Relaxed crystal structures

K5AlO4 (Pbca), relaxed in r2SCAN:
{"group": "Pbca", "cell": {"a": 10.151, "b": 11.876, "c": 11.831}, "sites": [["Al", "8c", 0.1974, 0.0852, 0.1378], ["O", "8c", 0.3138, 0.0104, 0.0516], ["O", "8c", 0.0893, 0.1627, 0.0417], ["O", "8c", 0.1122, -0.0173, 0.2235], ["O", "8c", 0.2683, 0.1863, 0.2324], ["K", "8c", 0.0872, 0.3421, 0.1735], ["K", "8c", 0.0533, 0.1054, 0.3931], ["K", "8c", 0.3686, 0.3259, 0.0856], ["K", "8c", 0.3899, 0.0451, 0.3671], ["K", "8c", 0.2891, 0.3411, 0.3855]]}

K5AlO4 (Pbca), relaxed in r2SCAN:
{"group": "Pbca", "cell": {"a": 6.6, "b": 20.217, "c": 11.092}, "sites": [["K", "8c", 0.0763, 0.0027, 0.1418], ["K", "8c", 0.0765, 0.1309, 0.7018], ["K", "8c", 0.0864, 0.0658, 0.4298], ["K", "8c", 0.116, 0.6778, 0.3295], ["K", "8c", 0.1216, 0.7451, 0.5904], ["Al", "8c", 0.1772, 0.1249, 0.9676], ["O", "8c", 0.0934, 0.6165, 0.5419], ["O", "8c", 0.2097, 0.5541, 0.8966], ["O", "8c", 0.2445, 0.6992, 0.8897], ["O", "8c", 0.2483, 0.1296, 0.1243]]}

GaAlSiO4 (R3c), relaxed in r2SCAN:
{"group": "R3c", "cell": {"a": 12.367, "c": 14.923}, "sites": [["Ga", "18b", -0.0962, -0.2009, -0.0567], ["Al", "18b", 0.0011, -0.2459, 0.2411], ["Si", "18b", -0.0024, 0.2502, 0.2419], ["O", "18b", -0.1037, -0.1947, 0.2274], ["O", "18b", -0.1791, -0.3734, 0.04], ["O", "18b", -0.0024, 0.2829, -0.1451], ["O", "18b", 0.2856, 0.2807, -0.1515]]}

GaAlSiO4 (Pna21), relaxed in r2SCAN:
{"group": "Pna2_1", "cell": {"a": 9.983, "b": 8.131, "c": 4.966}, "sites": [["Si", "4a", 0.3637, 0.3518, 0.2492], ["Al", "4a", 0.1729, 0.0526, 0.2494], ["O", "4a", 0.0216, 0.1497, 0.1966], ["O", "4a", 0.3037, 0.1785, 0.1297], ["O", "4a", 0.2072, 0.0055, 0.5895], ["O", "4a", 0.1765, -0.1332, 0.0654], ["Ga", "4a", 0.4074, 0.1012, 0.7587]]}

K3AlO3 (C2/m), relaxed in r2SCAN:
{"group": "C2/m", "cell": {"a": 6.979, "b": 10.97, "c": 6.431, "beta": 102.69}, "sites": [["K", "4g", 0, 0.2659, 0], ["K", "4h", 0, 0.1952, 0.5], ["K", "4i", 0.6281, 0, 0.3527], ["Al", "4i", 0.1624, 0, 0.1454], ["O", "8j", 0.2829, 0.1313, 0.2622], ["O", "4i", 0.9009, 0, 0.146]]}

K2GaAlO4 (Pbca), relaxed in r2SCAN:
{"group": "Pbca", "cell": {"a": 5.47, "b": 10.967, "c": 15.685}, "sites": [["K", "8c", 0.7495, 0.0122, 0.0667], ["K", "8c", 0.8227, 0.2683, 0.1889], ["Al", "8c", 0.2442, 0.0098, 0.1888], ["Ga", "8c", 0.302, 0.2646, 0.0636], ["O", "8c", 0.6266, 0.2787, 0.032], ["O", "8c", 0.1951, 0.4158, 0.0999], ["O", "8c", 0.0524, 0.4804, 0.2732], ["O", "8c", 0.2765, 0.1622, 0.1556]]}

Ga2Cr3O12 (R-3), relaxed in r2SCAN:
{"group": "R-3", "cell": {"a": 8.593, "c": 22.958}, "sites": [["Ga", "6c", 0, 0, 0.1412], ["Ga", "6c", 0, 0, 0.3536], ["Cr", "18f", 0.2853, 0.0013, 0.2507], ["O", "18f", 0.183, -0.0056, 0.1899], ["O", "18f", 0.2109, 0.0768, 0.303], ["O", "18f", 0.1667, 0.1922, 0.0904], ["O", "18f", 0.0828, -0.133, 0.4007]]}

K8Al2O7 (Pa-3), relaxed in r2SCAN:
{"group": "Pa-3", "cell": {"a": 10.621}, "sites": [["O", "4a", 0, 0, 0], ["Al", "8c", 0.1001, 0.1001, 0.1001], ["O", "24d", -0.0016, 0.1918, 0.196], ["K", "8c", 0.2654, 0.2654, 0.2654], ["K", "24d", 0.2604, -0.0555, -0.0581]]}

K8Al2O7 (P21/c), relaxed in r2SCAN:
{"group": "P2_1/c", "cell": {"a": 9.424, "b": 12.109, "c": 10.961, "beta": 107.33}, "sites": [["K", "4e", 0.0041, 0.2301, 0.3654], ["K", "4e", 0.0712, 0.5355, 0.6414], ["K", "4e", 0.1641, 0.0151, 0.49], ["K", "4e", 0.2032, 0.7464, 0.436], ["K", "4e", 0.2605, 0.0616, 0.7948], ["K", "4e", 0.3876, 0.5273, 0.5836], ["K", "4e", 0.4035, 0.2387, 0.4678], ["K", "4e", 0.4151, 0.5423, 0.8618], ["Al", "4e", 0.2122, 0.204, 0.1603], ["Al", "4e", 0.4098, 0.6971, 0.236], ["O", "4e", 0.0844, 0.1802, 0.6237], ["O", "4e", 0.1817, 0.1224, 0.0182], ["O", "4e", 0.1924, 0.119, 0.2883], ["O", "4e", 0.2776, 0.6922, 0.6983], ["O", "4e", 0.3837, 0.6106, 0.0979], ["O", "4e", 0.3955, 0.6213, 0.3708], ["O", "4e", 0.4021, 0.2389, 0.7169]]}

K5AlO4 (Pca21), relaxed in r2SCAN:
{"group": "Pca2_1", "cell": {"a": 11.52, "b": 9.891, "c": 6.427}, "sites": [["Al", "4a", 0.9604, 0.2437, 0.177], ["O", "4a", 0.9444, 0.226, 0.9008], ["O", "4a", 0.8848, 0.1116, 0.3124], ["O", "4a", 0.894, 0.4047, 0.2519], ["O", "4a", 0.1134, 0.2476, 0.2497], ["K", "4a", 0.1805, -0.0063, 0.1943], ["K", "4a", 0.7074, 0.2905, 0.067], ["K", "4a", 0.4464, 0.103, 0.0941], ["K", "4a", 0.3362, 0.3362, 0.371], ["K", "4a", 0.5873, 0.4977, 0.3746]]}

K5AlO4 (P21/c), relaxed in r2SCAN:
{"group": "P2_1/c", "cell": {"a": 10.296, "b": 11.059, "c": 6.603, "beta": 96.68}, "sites": [["K", "4e", 0.0057, 0.1404, 0.9226], ["K", "4e", 0.2574, 0.7015, 0.9738], ["K", "4e", 0.1311, 0.4285, 0.9374], ["K", "4e", 0.3524, 0.3283, 0.6735], ["K", "4e", 0.4827, 0.5933, 0.7198], ["Al", "4e", 0.2472, 0.9672, 0.868], ["O", "4e", 0.2307, 0.959, 0.1359], ["O", "4e", 0.1061, 0.8972, 0.7309], ["O", "4e", 0.3933, 0.8871, 0.8187], ["O", "4e", 0.2579, 0.124, 0.7973]]}
